Relaxed point defects in ZnSbGaTe2BeAsAl (R3m)

Each is one defect in a periodic cell, named by the atoms that it adds and removes. Nearby atoms may have rearranged, and its site needn't be the most stable one. Unless it was free, the lattice is the bulk crystal's, which may come from another functional.

One interstitial H atom (Al7As7Be7Ga7HSb7Te14Zn7, charge +1), loosely relaxed in r2SCAN+rVV10:
57
Lattice="-10.3827 -3.5967 0 -8.3061 7.1933 0 -2.0765 -1.1989 -13.6167" pbc="T T T"
Zn -14.509 -1.259 -13.552
Zn -10.361 -1.22 -13.596
Zn -6.22 -1.193 -13.586
Zn -16.634 2.393 -13.592
Zn -12.404 2.402 -13.592
Zn -8.29 2.389 -13.584
Zn -10.375 5.986 -13.59
Sb -14.516 -1.206 -10.974
Sb -10.358 -1.208 -11.01
Sb -6.211 -1.2 -11
Sb -16.59 2.396 -11.005
Sb -12.437 2.396 -11.007
Sb -8.284 2.392 -11.001
Sb -10.36 5.986 -11.002
Ga -10.357 -3.588 -10.072
Ga -16.592 0.014 -10.072
Ga -12.422 0.009 -10.082
Ga -8.283 0.01 -10.075
Ga -4.122 -0.002 -10.074
Ga -14.505 3.606 -10.08
Ga -10.354 3.602 -10.073
Te -10.359 -3.599 -7.415
Te -12.43 -0.01 -7.424
Te -8.283 -0.01 -7.419
Te -4.136 0.001 -7.403
Te -14.516 3.579 -7.415
Te -10.361 3.582 -7.405
Te -6.215 3.6 -7.414
Be -14.496 1.186 -6.653
Be -12.435 4.772 -6.689
Be -12.422 -2.389 -6.635
Be -8.279 -2.395 -6.632
Be -10.361 1.189 -6.644
Be -6.221 1.216 -6.636
Be -8.283 4.811 -6.628
As -12.442 5.151 -4.484
As -8.275 -2.399 -4.392
As -12.426 -2.318 -4.396
As -14.556 1.167 -4.405
As -10.306 1.182 -4.397
As -6.256 1.269 -4.396
As -8.287 4.844 -4.386
Al -10.323 -1.199 -3.659
Al -4.155 2.389 -3.654
H -12.439 3.836 -3.674
Al -6.305 -1.075 -3.649
Al -16.591 2.425 -3.64
Al -8.29 2.478 -3.637
Al -10.273 6.135 -3.643
Al -12.435 1.955 -3.51
Te -10.358 -1.217 -1.007
Te -6.204 -1.216 -1.014
Te -16.61 2.38 -1
Te -8.284 2.379 -0.998
Te -4.142 2.392 -1
Te -10.383 5.988 -1.005
Te -12.443 2.362 -0.937

One interstitial H atom (Al7As7Be7Ga7HSb7Te14Zn7, charge -1), loosely relaxed in r2SCAN+rVV10:
57
Lattice="-10.3827 -3.5967 0 -8.3061 7.1933 0 -2.0765 -1.1989 -13.6167" pbc="T T T"
Zn -10.407 -1.166 -13.557
Zn -6.238 -1.178 -13.557
Zn -14.554 -1.099 -13.603
Zn -16.574 2.406 -13.61
Zn -12.541 2.4 -13.607
Zn -8.327 2.428 -13.575
Zn -2.106 -1.167 -13.533
Sb -10.403 -1.172 -10.968
Sb -6.211 -1.161 -10.965
Sb -14.553 -1.149 -11.013
Sb -16.621 2.429 -11.01
Sb -12.481 2.412 -11.003
Sb -8.324 2.423 -10.985
Sb -10.426 6.042 -10.945
Ga -16.623 0.047 -10.053
Ga -10.404 3.636 -10.053
Ga -10.386 -3.566 -10.048
Ga -12.476 0.038 -10.026
Ga -8.302 0.027 -10.049
Ga -4.166 0.105 -9.974
Ga -14.541 3.636 -10.048
Te -10.425 -3.586 -7.388
Te -8.264 -0.055 -7.398
Te -12.462 0.017 -7.376
Te -4.171 0.05 -7.375
Te -14.628 3.517 -7.396
Te -10.311 3.516 -7.398
Te -6.29 3.585 -7.402
Be -12.525 -2.356 -6.617
Be -8.33 -2.416 -6.593
Be -10.297 1.147 -6.611
Be -14.616 1.156 -6.606
Be -6.195 1.214 -6.612
Be -8.321 4.816 -6.596
Be -12.47 3.883 -6.213
H -12.473 2.556 -5.702
As -12.467 -2.334 -4.361
As -14.621 1.196 -4.359
As -10.327 1.194 -4.365
As -6.245 1.247 -4.361
As -8.349 4.838 -4.352
As -8.32 -2.384 -4.349
As -12.485 4.934 -4.267
Al -12.47 2.458 -3.983
Al -10.377 -1.165 -3.633
Al -6.263 -1.133 -3.642
Al -16.648 2.42 -3.632
Al -8.307 2.44 -3.64
Al -4.173 2.432 -3.632
Al -10.398 6.075 -3.647
Te -12.483 2.416 -1.124
Te -10.41 -1.18 -0.967
Te -6.255 -1.163 -0.972
Te -16.64 2.434 -0.966
Te -8.335 2.427 -0.975
Te -4.17 2.413 -0.968
Te -10.393 6.021 -0.98

One interstitial H atom (Al7As7Be7Ga7HSb7Te14Zn7, atomic moments summing to 0.4 μB), loosely relaxed in r2SCAN+rVV10:
57
Lattice="-10.3827 -3.5967 0 -8.3061 7.1933 0 -2.0765 -1.1989 -13.6167" pbc="T T T"
Zn -10.376 -1.198 -13.555
Zn -6.233 -1.181 -13.552
Zn -16.627 2.393 -13.572
Zn -12.446 2.401 -13.551
Zn -12.439 -4.772 -13.512
Zn -14.536 -1.175 -13.549
Zn -8.319 2.41 -13.542
Sb -14.551 -1.212 -10.962
Sb -10.4 -1.213 -10.969
Sb -6.251 -1.211 -10.963
Sb -16.647 2.372 -10.989
Sb -12.47 2.39 -10.963
Sb -8.33 2.385 -10.953
Sb -10.39 5.992 -10.932
Ga -14.57 3.58 -10.067
Ga -10.382 -3.59 -10.018
Ga -16.624 -0.004 -10.029
Ga -12.466 0.003 -10.031
Ga -8.324 -0.002 -10.024
Ga -4.168 0.001 -10.016
Ga -10.392 3.605 -10.002
Te -10.411 -3.621 -7.368
Te -12.479 -0.029 -7.378
Te -8.336 -0.028 -7.368
Te -4.185 -0.042 -7.352
Te -14.613 3.539 -7.425
Te -6.255 3.559 -7.376
Te -10.416 3.588 -7.335
Be -12.566 4.735 -6.656
Be -12.478 -2.418 -6.581
Be -8.347 -2.414 -6.58
Be -14.556 1.158 -6.595
Be -10.401 1.191 -6.579
Be -6.258 1.169 -6.58
Be -8.302 4.79 -6.58
As -12.91 4.566 -4.481
As -14.544 1.109 -4.355
As -8.417 -2.403 -4.341
As -12.47 -2.33 -4.343
As -10.392 1.241 -4.341
As -6.281 1.165 -4.341
As -8.164 4.791 -4.347
H -11.359 5.289 -3.947
Al -6.388 -1.205 -3.622
Al -10.432 -1.141 -3.621
Al -12.527 2.298 -3.629
Al -4.205 2.344 -3.61
Al -16.528 2.405 -3.632
Al -8.305 2.417 -3.618
Al -10.017 6.162 -3.529
Te -10.393 -1.19 -0.956
Te -6.229 -1.204 -0.971
Te -16.62 2.397 -0.97
Te -12.461 2.411 -0.973
Te -8.308 2.393 -0.965
Te -4.165 2.406 -0.954
Te -10.356 6.014 -0.914
